Relaxed point defects in CoBeB (Pnma)

Each is one defect in a periodic cell, named by the atoms that it adds and removes. Nearby atoms may have rearranged, and its site needn't be the most stable one. Unless it was free, the lattice is the bulk crystal's, which may come from another functional.

Rh in place of one Co atom (B32Be32Co31Rh), relaxed in r2SCAN:
96
Lattice="4.9686 -6.0946 5.8797 -4.9686 -6.0946 5.8797 -4.9686 -6.0946 -5.8797" pbc="T T T"
B -3.658 -6.892 -3.669
Be -4.249 -8.391 -2.607
Be -4.23 -5.331 -2.58
B -6.234 -8.387 -2.176
Co -7.674 -9.904 -1.897
Co -2.707 -9.909 -1.887
Co -2.694 -6.865 -1.884
Co -2.695 -3.798 -1.884
Co -5.185 -9.901 -1.046
Co -5.186 -6.854 -1.045
B -3.756 -8.373 -0.755
B -3.741 -5.331 -0.746
Be -6.712 -11.426 -0.317
Be -1.788 -11.426 -0.329
Be -6.725 -8.375 -0.322
Be -1.771 -8.36 -0.333
Be -1.756 -5.331 -0.323
Be -1.771 -2.303 -0.333
Be -3.224 -9.897 0.322
Be -3.201 -6.853 0.327
B -1.277 -9.858 0.749
B -6.177 -12.954 0.764
B -6.177 -9.898 0.763
B -1.211 -6.851 0.761
B -1.211 -3.812 0.761
Co -4.746 -8.376 1.05
Co -4.748 -11.426 1.051
Rh 0.215 -11.426 1.053
Co 0.226 -8.367 1.053
Co 0.227 -5.331 1.051
Co 0.226 -2.296 1.053
Co -7.2 -11.426 1.91
Co -2.294 -11.426 1.9
Co -2.261 -8.366 1.891
Co -2.256 -5.331 1.89
B -3.702 -12.954 2.185
B -3.701 -9.898 2.184
B 1.311 -9.865 2.211
B -3.702 -6.853 2.179
B 1.269 -6.851 2.181
B 1.27 -3.812 2.181
Be -5.685 -12.953 2.62
Be -0.736 -12.975 2.629
Be -5.685 -9.899 2.62
Be -0.735 -9.876 2.629
Be -0.719 -6.851 2.618
Be -0.718 -3.811 2.618
Be -4.243 -14.475 3.262
Be -4.239 -11.426 3.264
Be -4.242 -8.377 3.262
Be 0.719 -8.366 3.273
Be -4.252 -5.331 3.252
Be 0.722 -5.331 3.265
B -6.229 -14.48 3.697
B -6.224 -11.426 3.704
B -1.262 -11.426 3.694
B -6.228 -8.372 3.697
B -1.265 -8.37 3.704
B -1.262 -5.331 3.7
Co -2.703 -12.953 3.99
Co -2.703 -9.899 3.99
Co -2.705 -6.854 3.982
Co 2.261 -6.849 3.992
Co -5.206 -15.972 4.805
Co -5.182 -12.946 4.829
Co -5.182 -9.906 4.829
Co -0.218 -9.904 4.835
Co -5.206 -6.88 4.805
Co -0.216 -6.857 4.834
B -3.747 -14.471 5.118
B -3.746 -11.426 5.121
B -3.747 -8.381 5.118
B 1.213 -8.385 5.125
B -3.703 -5.332 5.07
B 1.205 -5.332 5.123
Be -1.76 -11.426 5.552
Be -1.756 -8.382 5.558
Be -3.168 -15.974 6.198
Be -3.201 -12.949 6.203
Be -3.201 -9.903 6.203
Be 1.768 -9.905 6.207
Be -3.168 -6.878 6.199
Be 1.744 -6.861 6.202
B -1.215 -12.946 6.636
B -1.215 -9.906 6.637
B 3.692 -6.899 6.63
Co 0.224 -11.426 6.928
Co 0.223 -8.382 6.93
Co -2.254 -14.458 7.775
Co -2.262 -11.426 7.769
Co -2.254 -8.394 7.775
Co 2.708 -8.391 7.771
B 1.266 -9.905 8.059
Be -0.717 -12.945 8.49
Be -0.717 -9.907 8.49
B -1.266 -11.426 9.578
